Relaxed structures from a DFT study of cyclo[CH(CH2CH3)CH2CH2CH2CH2] adsorbed on Si-terminated CoSi2(111)

They can include metastable forms and reference structures, such as a clean host or a free molecule. Learned potentials proposed many of the starting structures, and made any amorphous part.

A slab (C7Co36H14Si72), relaxed in rev-vdW-DF2 with the first 54 atoms held:
129
Lattice="11.3475 0 0 -5.6737 9.8272 0 0 0 30" pbc="T T F"
Si 0 2.184 6
Si 3.783 2.184 6
Si 7.565 2.184 6
Si -1.891 5.46 6
Si 1.891 5.46 6
Si 5.674 5.46 6
Si -3.782 8.735 6
Si 0 8.735 6
Si 3.783 8.735 6
Co 1.891 1.092 6.772
Co 5.674 1.092 6.772
Co 9.456 1.092 6.772
Co 0 4.368 6.772
Co 3.783 4.368 6.772
Co 7.565 4.368 6.772
Co -1.891 7.643 6.772
Co 1.891 7.643 6.772
Co 5.674 7.643 6.772
Si 0 0 7.544
Si 3.783 0 7.544
Si 7.565 0 7.544
Si -1.891 3.276 7.544
Si 1.891 3.276 7.544
Si 5.674 3.276 7.544
Si -3.783 6.552 7.544
Si 0 6.552 7.544
Si 3.783 6.552 7.544
Si 1.891 1.092 9.088
Si 5.674 1.092 9.088
Si 9.456 1.092 9.088
Si 0 4.368 9.088
Si 3.783 4.368 9.088
Si 7.565 4.368 9.088
Si -1.891 7.643 9.088
Si 1.891 7.643 9.088
Si 5.674 7.643 9.088
Co 0 0 9.861
Co 3.783 0 9.861
Co 7.565 0 9.861
Co -1.891 3.276 9.861
Co 1.891 3.276 9.861
Co 5.674 3.276 9.861
Co -3.783 6.552 9.861
Co 0 6.552 9.861
Co 3.783 6.552 9.861
Si 0 2.184 10.633
Si 3.783 2.184 10.633
Si 7.565 2.184 10.633
Si -1.891 5.46 10.633
Si 1.891 5.46 10.633
Si 5.674 5.46 10.633
Si -3.782 8.735 10.633
Si 0 8.735 10.633
Si 3.783 8.735 10.633
Si -1.855 3.253 12.194
Si 1.927 3.254 12.194
Si 5.709 3.251 12.193
Si -3.746 6.529 12.193
Si 0.037 6.531 12.193
Si 3.816 6.53 12.193
Si -5.638 9.806 12.193
Si -1.854 9.806 12.193
Si 1.926 9.805 12.193
Co 0.033 2.164 12.939
Co 3.815 2.163 12.939
Co 7.597 2.162 12.937
Co -1.856 5.439 12.937
Co 1.924 5.44 12.939
Co 5.705 5.437 12.934
Co -3.748 8.717 12.936
Co 0.033 8.716 12.938
Co 3.813 8.716 12.937
Si 1.919 1.076 13.716
Si 5.701 1.075 13.717
Si 9.484 1.075 13.715
Si 3.808 4.35 13.714
Si 0.028 4.35 13.716
Si 7.593 4.35 13.706
Si -1.863 7.626 13.712
Si 1.918 7.626 13.717
Si 5.701 7.626 13.702
Si 0.029 2.166 15.258
Si 3.811 2.164 15.258
Si 7.593 2.164 15.255
Si -1.859 5.441 15.254
Si 1.919 5.442 15.258
Si 5.698 5.439 15.252
Si -3.753 8.72 15.254
Si 0.03 8.718 15.257
Si 3.807 8.718 15.256
Co 1.919 1.075 16.021
Co 5.701 1.074 16.022
Co 9.482 1.075 16.019
Co 3.808 4.349 16.018
Co 0.027 4.351 16.02
Co 7.591 4.351 16.002
Co -1.863 7.627 16.013
Co 1.918 7.626 16.021
Co 5.698 7.626 15.996
Si -1.872 3.262 16.694
Si 1.912 3.262 16.702
Si 5.696 3.262 16.694
Si -3.762 6.539 16.668
Si 0.02 6.538 16.703
Si 3.806 6.537 16.695
Si -5.652 9.812 16.69
Si -1.87 9.811 16.703
Si 1.913 9.813 16.704
H -2.162 5.44 19.039
H 5.966 5.196 19.121
H 7.151 7.193 19.188
H 4.922 8.44 19.412
H 7.68 3.567 19.45
C -2.407 5.258 20.103
C 6.489 5.329 20.084
C 7.696 4.363 20.212
C 7.06 6.767 20.212
H 4.244 7.061 20.302
C 4.823 7.992 20.414
H -2.202 7.425 20.517
H -1.514 4.818 20.571
C -2.859 6.571 20.747
H 5.742 5.136 20.872
C 6.199 7.727 21.029
H 4.23 8.682 21.033
H -4.61 8.684 21.146
H 7.683 3.867 21.195
H -2.889 6.461 21.847
H 6.081 7.311 22.047

A slab (C7Co36H14Si72), relaxed in rev-vdW-DF2 with the first 54 atoms held:
129
Lattice="11.3475 0 0 -5.6737 9.8272 0 0 0 30" pbc="T T F"
Si 0 2.184 6
Si 3.783 2.184 6
Si 7.565 2.184 6
Si -1.891 5.46 6
Si 1.891 5.46 6
Si 5.674 5.46 6
Si -3.782 8.735 6
Si 0 8.735 6
Si 3.783 8.735 6
Co 1.891 1.092 6.772
Co 5.674 1.092 6.772
Co 9.456 1.092 6.772
Co 0 4.368 6.772
Co 3.783 4.368 6.772
Co 7.565 4.368 6.772
Co -1.891 7.643 6.772
Co 1.891 7.643 6.772
Co 5.674 7.643 6.772
Si 0 0 7.544
Si 3.783 0 7.544
Si 7.565 0 7.544
Si -1.891 3.276 7.544
Si 1.891 3.276 7.544
Si 5.674 3.276 7.544
Si -3.783 6.552 7.544
Si 0 6.552 7.544
Si 3.783 6.552 7.544
Si 1.891 1.092 9.088
Si 5.674 1.092 9.088
Si 9.456 1.092 9.088
Si 0 4.368 9.088
Si 3.783 4.368 9.088
Si 7.565 4.368 9.088
Si -1.891 7.643 9.088
Si 1.891 7.643 9.088
Si 5.674 7.643 9.088
Co 0 0 9.861
Co 3.783 0 9.861
Co 7.565 0 9.861
Co -1.891 3.276 9.861
Co 1.891 3.276 9.861
Co 5.674 3.276 9.861
Co -3.783 6.552 9.861
Co 0 6.552 9.861
Co 3.783 6.552 9.861
Si 0 2.184 10.633
Si 3.783 2.184 10.633
Si 7.565 2.184 10.633
Si -1.891 5.46 10.633
Si 1.891 5.46 10.633
Si 5.674 5.46 10.633
Si -3.782 8.735 10.633
Si 0 8.735 10.633
Si 3.783 8.735 10.633
Si -1.856 3.256 12.193
Si 1.929 3.256 12.193
Si 5.709 3.256 12.193
Si -3.747 6.531 12.193
Si 0.036 6.532 12.194
Si 3.82 6.531 12.193
Si -5.637 9.805 12.193
Si -1.855 9.807 12.193
Si 1.927 9.806 12.194
Co 0.033 2.165 12.935
Co 3.816 2.166 12.938
Co 7.596 2.166 12.937
Co -1.859 5.442 12.937
Co 1.926 5.443 12.937
Co 5.707 5.441 12.938
Co -3.748 8.715 12.938
Co 0.033 8.717 12.94
Co 3.816 8.715 12.938
Si 1.92 1.076 13.71
Si 5.701 1.076 13.716
Si 9.483 1.076 13.706
Si 0.028 4.353 13.705
Si 3.811 4.353 13.714
Si 7.592 4.352 13.715
Si -1.863 7.628 13.716
Si 1.919 7.629 13.716
Si 5.702 7.628 13.715
Si 0.029 2.167 15.253
Si 3.814 2.168 15.256
Si 7.591 2.168 15.255
Si -1.863 5.444 15.256
Si 1.922 5.446 15.255
Si 5.703 5.444 15.257
Si -3.751 8.717 15.255
Si 0.029 8.72 15.259
Si 3.811 8.717 15.257
Co 1.92 1.076 16.01
Co 5.7 1.077 16.02
Co 9.482 1.077 16.004
Co 0.029 4.352 16.002
Co 3.812 4.354 16.017
Co 7.592 4.353 16.019
Co -1.864 7.628 16.021
Co 1.92 7.629 16.022
Co 5.701 7.628 16.019
Si -1.869 3.262 16.688
Si 1.914 3.264 16.681
Si 5.695 3.264 16.701
Si -3.76 6.54 16.704
Si 0.023 6.539 16.694
Si 3.805 6.539 16.706
Si -5.648 9.816 16.684
Si -1.871 9.816 16.701
Si 1.914 9.817 16.698
H -0.1 2.16 18.905
H 1.284 4.934 19.218
H -1.031 4.719 19.254
H 4.217 9.775 19.265
H 2.18 2.733 19.558
H 0.991 0.223 19.973
C 0.089 2.179 20.001
C -0.605 4.484 20.246
C 0.945 4.481 20.165
H 9.33 2.789 20.319
C 1.367 2.995 20.257
C 4.545 9.77 20.318
C 0.165 0.737 20.498
C -0.999 3.052 20.642
H 4.673 8.72 20.62
H 9.398 0.367 20.917
H -0.994 5.241 20.943
H 1.398 5.074 20.972
H 1.737 2.763 21.271
H 0.445 0.749 21.568
H -0.959 2.928 21.741

A slab (C7Co36H14Si72), relaxed in rev-vdW-DF2 with the first 54 atoms held:
129
Lattice="11.3475 0 0 -5.6737 9.8272 0 0 0 30" pbc="T T F"
Si 0 2.184 6
Si 3.783 2.184 6
Si 7.565 2.184 6
Si -1.891 5.46 6
Si 1.891 5.46 6
Si 5.674 5.46 6
Si -3.782 8.735 6
Si 0 8.735 6
Si 3.783 8.735 6
Co 1.891 1.092 6.772
Co 5.674 1.092 6.772
Co 9.456 1.092 6.772
Co 0 4.368 6.772
Co 3.783 4.368 6.772
Co 7.565 4.368 6.772
Co -1.891 7.643 6.772
Co 1.891 7.643 6.772
Co 5.674 7.643 6.772
Si 0 0 7.544
Si 3.783 0 7.544
Si 7.565 0 7.544
Si -1.891 3.276 7.544
Si 1.891 3.276 7.544
Si 5.674 3.276 7.544
Si -3.783 6.552 7.544
Si 0 6.552 7.544
Si 3.783 6.552 7.544
Si 1.891 1.092 9.088
Si 5.674 1.092 9.088
Si 9.456 1.092 9.088
Si 0 4.368 9.088
Si 3.783 4.368 9.088
Si 7.565 4.368 9.088
Si -1.891 7.643 9.088
Si 1.891 7.643 9.088
Si 5.674 7.643 9.088
Co 0 0 9.861
Co 3.783 0 9.861
Co 7.565 0 9.861
Co -1.891 3.276 9.861
Co 1.891 3.276 9.861
Co 5.674 3.276 9.861
Co -3.783 6.552 9.861
Co 0 6.552 9.861
Co 3.783 6.552 9.861
Si 0 2.184 10.633
Si 3.783 2.184 10.633
Si 7.565 2.184 10.633
Si -1.891 5.46 10.633
Si 1.891 5.46 10.633
Si 5.674 5.46 10.633
Si -3.782 8.735 10.633
Si 0 8.735 10.633
Si 3.783 8.735 10.633
Si -1.855 3.254 12.193
Si 1.929 3.253 12.193
Si 5.712 3.254 12.193
Si -3.745 6.531 12.193
Si 0.036 6.531 12.193
Si 3.821 6.532 12.193
Si -5.635 9.806 12.193
Si -1.854 9.805 12.193
Si 1.929 9.806 12.193
Co 0.033 2.163 12.937
Co 3.818 2.162 12.936
Co 7.599 2.164 12.94
Co -1.859 5.44 12.937
Co 1.924 5.44 12.934
Co 5.71 5.441 12.937
Co -3.748 8.715 12.938
Co 0.033 8.716 12.938
Co 3.819 8.718 12.937
Si 1.92 1.075 13.712
Si 5.704 1.075 13.716
Si 9.485 1.076 13.716
Si 0.028 4.351 13.71
Si 3.812 4.351 13.704
Si 7.594 4.351 13.716
Si -1.862 7.626 13.716
Si 1.921 7.628 13.707
Si 5.703 7.627 13.715
Si 0.029 2.164 15.255
Si 3.815 2.163 15.254
Si 7.596 2.166 15.259
Si -1.863 5.442 15.255
Si 1.922 5.443 15.252
Si 5.707 5.442 15.255
Si -3.751 8.717 15.256
Si 0.03 8.718 15.257
Si 3.815 8.719 15.256
Co 1.921 1.074 16.014
Co 5.703 1.074 16.021
Co 9.486 1.076 16.022
Co 0.028 4.35 16.011
Co 3.812 4.35 16
Co 7.594 4.351 16.02
Co -1.862 7.627 16.02
Co 1.921 7.627 16.005
Co 5.705 7.627 16.018
Si -1.866 3.263 16.701
Si 1.915 3.263 16.679
Si 5.696 3.263 16.695
Si -3.758 6.537 16.701
Si 0.024 6.534 16.689
Si 3.806 6.538 16.686
Si -5.648 9.815 16.701
Si -1.869 9.814 16.705
Si 1.916 9.811 16.698
H 2.118 5.43 18.912
H 3.517 2.65 19.207
H 0.858 7.704 19.284
H 1.204 2.912 19.411
H 4.44 4.85 19.377
H 3.327 7.39 19.818
C 2.405 5.448 19.987
C 3.253 3.144 20.157
C 3.694 4.627 20.158
C 1.246 7.714 20.317
C 1.714 3.163 20.36
C 2.538 6.905 20.424
H 0.329 4.875 20.511
H 1.407 8.766 20.596
C 1.37 4.609 20.75
H 3.76 2.577 20.952
H 0.459 7.31 20.971
H 1.37 2.427 21.101
H 4.154 4.891 21.126
H 2.902 6.926 21.469
H 1.512 4.761 21.836

A slab (C7Co36H14Si72), relaxed in rev-vdW-DF2 with the first 54 atoms held:
129
Lattice="11.3475 0 0 -5.6737 9.8272 0 0 0 30" pbc="T T F"
Si 0 2.184 6
Si 3.783 2.184 6
Si 7.565 2.184 6
Si -1.891 5.46 6
Si 1.891 5.46 6
Si 5.674 5.46 6
Si -3.782 8.735 6
Si 0 8.735 6
Si 3.783 8.735 6
Co 1.891 1.092 6.772
Co 5.674 1.092 6.772
Co 9.456 1.092 6.772
Co 0 4.368 6.772
Co 3.783 4.368 6.772
Co 7.565 4.368 6.772
Co -1.891 7.643 6.772
Co 1.891 7.643 6.772
Co 5.674 7.643 6.772
Si 0 0 7.544
Si 3.783 0 7.544
Si 7.565 0 7.544
Si -1.891 3.276 7.544
Si 1.891 3.276 7.544
Si 5.674 3.276 7.544
Si -3.783 6.552 7.544
Si 0 6.552 7.544
Si 3.783 6.552 7.544
Si 1.891 1.092 9.088
Si 5.674 1.092 9.088
Si 9.456 1.092 9.088
Si 0 4.368 9.088
Si 3.783 4.368 9.088
Si 7.565 4.368 9.088
Si -1.891 7.643 9.088
Si 1.891 7.643 9.088
Si 5.674 7.643 9.088
Co 0 0 9.861
Co 3.783 0 9.861
Co 7.565 0 9.861
Co -1.891 3.276 9.861
Co 1.891 3.276 9.861
Co 5.674 3.276 9.861
Co -3.783 6.552 9.861
Co 0 6.552 9.861
Co 3.783 6.552 9.861
Si 0 2.184 10.633
Si 3.783 2.184 10.633
Si 7.565 2.184 10.633
Si -1.891 5.46 10.633
Si 1.891 5.46 10.633
Si 5.674 5.46 10.633
Si -3.782 8.735 10.633
Si 0 8.735 10.633
Si 3.783 8.735 10.633
Si -1.855 3.252 12.193
Si 1.927 3.254 12.194
Si 5.71 3.253 12.193
Si -3.747 6.528 12.194
Si 0.037 6.529 12.194
Si 3.817 6.529 12.194
Si -5.639 9.805 12.193
Si -1.854 9.806 12.193
Si 1.927 9.805 12.193
Co 0.032 2.164 12.938
Co 3.817 2.164 12.939
Co 7.598 2.162 12.938
Co -1.857 5.437 12.937
Co 1.924 5.438 12.94
Co 5.705 5.437 12.937
Co -3.75 8.715 12.935
Co 0.035 8.716 12.938
Co 3.813 8.715 12.937
Si 1.919 1.075 13.71
Si 5.702 1.074 13.716
Si 9.484 1.074 13.716
Si 0.028 4.349 13.717
Si 3.81 4.35 13.717
Si 7.592 4.349 13.711
Si -1.863 7.625 13.705
Si 1.919 7.625 13.716
Si 5.7 7.625 13.709
Si 0.029 2.165 15.258
Si 3.813 2.165 15.258
Si 7.594 2.163 15.257
Si -1.86 5.436 15.255
Si 1.92 5.439 15.26
Si 5.7 5.437 15.255
Si -3.754 8.716 15.253
Si 0.03 8.716 15.256
Si 3.808 8.715 15.255
Co 1.919 1.072 16.011
Co 5.702 1.073 16.02
Co 9.483 1.073 16.019
Co 0.027 4.347 16.022
Co 3.81 4.348 16.023
Co 7.592 4.347 16.011
Co -1.864 7.624 16.001
Co 1.918 7.624 16.021
Co 5.698 7.624 16.009
Si -1.871 3.26 16.704
Si 1.913 3.257 16.702
Si 5.697 3.261 16.702
Si -3.762 6.536 16.674
Si 0.02 6.536 16.697
Si 3.806 6.537 16.702
Si -5.652 9.807 16.689
Si -1.87 9.81 16.692
Si 1.914 9.811 16.702
H -3.626 8.479 18.944
H -2.208 5.756 19.119
H 0.763 0.898 19.339
H 6.833 5.898 19.398
H -1.292 7.946 19.427
H 3.218 0.602 19.928
C -3.351 8.471 20.022
C -2.458 6.184 20.105
C -2.048 7.672 20.182
C 7.354 6.158 20.337
C 1.122 0.883 20.382
C 2.422 0.09 20.502
H 5.93 7.837 20.508
H 1.259 1.929 20.696
H -1.92 5.58 20.85
C -4.374 7.589 20.753
H 0.324 0.448 21.002
H 7.049 5.406 21.079
H -1.613 7.901 21.171
H 2.76 0.088 21.555
H -4.248 7.722 21.843

A slab (C7Co36H14Si72), relaxed in rev-vdW-DF2 with the first 54 atoms held:
129
Lattice="11.3475 0 0 -5.6737 9.8272 0 0 0 30" pbc="T T F"
Si 0 2.184 6
Si 3.783 2.184 6
Si 7.565 2.184 6
Si -1.891 5.46 6
Si 1.891 5.46 6
Si 5.674 5.46 6
Si -3.782 8.735 6
Si 0 8.735 6
Si 3.783 8.735 6
Co 1.891 1.092 6.772
Co 5.674 1.092 6.772
Co 9.456 1.092 6.772
Co 0 4.368 6.772
Co 3.783 4.368 6.772
Co 7.565 4.368 6.772
Co -1.891 7.643 6.772
Co 1.891 7.643 6.772
Co 5.674 7.643 6.772
Si 0 0 7.544
Si 3.783 0 7.544
Si 7.565 0 7.544
Si -1.891 3.276 7.544
Si 1.891 3.276 7.544
Si 5.674 3.276 7.544
Si -3.783 6.552 7.544
Si 0 6.552 7.544
Si 3.783 6.552 7.544
Si 1.891 1.092 9.088
Si 5.674 1.092 9.088
Si 9.456 1.092 9.088
Si 0 4.368 9.088
Si 3.783 4.368 9.088
Si 7.565 4.368 9.088
Si -1.891 7.643 9.088
Si 1.891 7.643 9.088
Si 5.674 7.643 9.088
Co 0 0 9.861
Co 3.783 0 9.861
Co 7.565 0 9.861
Co -1.891 3.276 9.861
Co 1.891 3.276 9.861
Co 5.674 3.276 9.861
Co -3.783 6.552 9.861
Co 0 6.552 9.861
Co 3.783 6.552 9.861
Si 0 2.184 10.633
Si 3.783 2.184 10.633
Si 7.565 2.184 10.633
Si -1.891 5.46 10.633
Si 1.891 5.46 10.633
Si 5.674 5.46 10.633
Si -3.782 8.735 10.633
Si 0 8.735 10.633
Si 3.783 8.735 10.633
Si -1.855 3.257 12.193
Si 1.926 3.256 12.193
Si 5.712 3.257 12.193
Si -3.747 6.529 12.193
Si 0.036 6.529 12.194
Si 3.819 6.53 12.194
Si -5.639 9.806 12.193
Si -1.855 9.805 12.193
Si 1.928 9.807 12.193
Co 0.031 2.167 12.937
Co 3.816 2.167 12.935
Co 7.6 2.167 12.937
Co -1.859 5.441 12.939
Co 1.925 5.44 12.94
Co 5.706 5.441 12.94
Co -3.751 8.713 12.936
Co 0.034 8.714 12.936
Co 3.815 8.716 12.939
Si 1.918 1.076 13.701
Si 5.702 1.076 13.703
Si 9.484 1.076 13.715
Si 0.027 4.353 13.716
Si 3.81 4.353 13.717
Si 7.593 4.353 13.718
Si -1.863 7.628 13.713
Si 1.92 7.627 13.716
Si 5.7 7.627 13.716
Si 0.026 2.171 15.255
Si 3.813 2.171 15.254
Si 7.597 2.171 15.255
Si -1.862 5.442 15.258
Si 1.92 5.443 15.259
Si 5.703 5.442 15.26
Si -3.757 8.715 15.254
Si 0.033 8.715 15.255
Si 3.811 8.718 15.257
Co 1.917 1.077 15.994
Co 5.704 1.077 15.998
Co 9.484 1.078 16.019
Co 0.027 4.354 16.021
Co 3.81 4.351 16.023
Co 7.593 4.353 16.023
Co -1.864 7.627 16.016
Co 1.919 7.627 16.02
Co 5.701 7.627 16.021
Si -1.869 3.263 16.704
Si 1.912 3.259 16.697
Si 5.696 3.26 16.7
Si -3.76 6.541 16.705
Si 0.021 6.541 16.705
Si 3.804 6.54 16.703
Si -5.652 9.816 16.689
Si -1.869 9.815 16.664
Si 1.912 9.817 16.695
H 3.945 1.482 18.978
H -0.015 9.131 19.016
H -3.728 9.761 19.131
H 6.32 1.545 19.659
H 1.487 2.338 19.706
H -2.006 8.235 19.837
H 0.02 1.359 19.91
C 4.148 1.476 20.068
C -0.127 9.346 20.095
C 1.878 0.244 20.192
C 5.593 1.039 20.316
C 1.041 1.517 20.292
H 3.925 2.488 20.441
H 0.688 8.813 20.606
C -1.534 8.907 20.573
C 3.299 0.379 20.739
H -4.31 9.246 20.716
H 0.96 1.862 21.335
H 5.878 1.266 21.358
H -1.486 8.35 21.52
H 3.234 0.621 21.817
